Relaxed crystal structures

CrFe2Pt (P4/mmm), relaxed in r2SCAN:
{"group": "P4/mmm", "cell": {"a": 3.711, "c": 3.824}, "sites": [["Cr", "1a", 0, 0, 0], ["Pt", "1c", 0.5, 0.5, 0], ["Fe", "2e", 0, 0.5, 0.5]]}
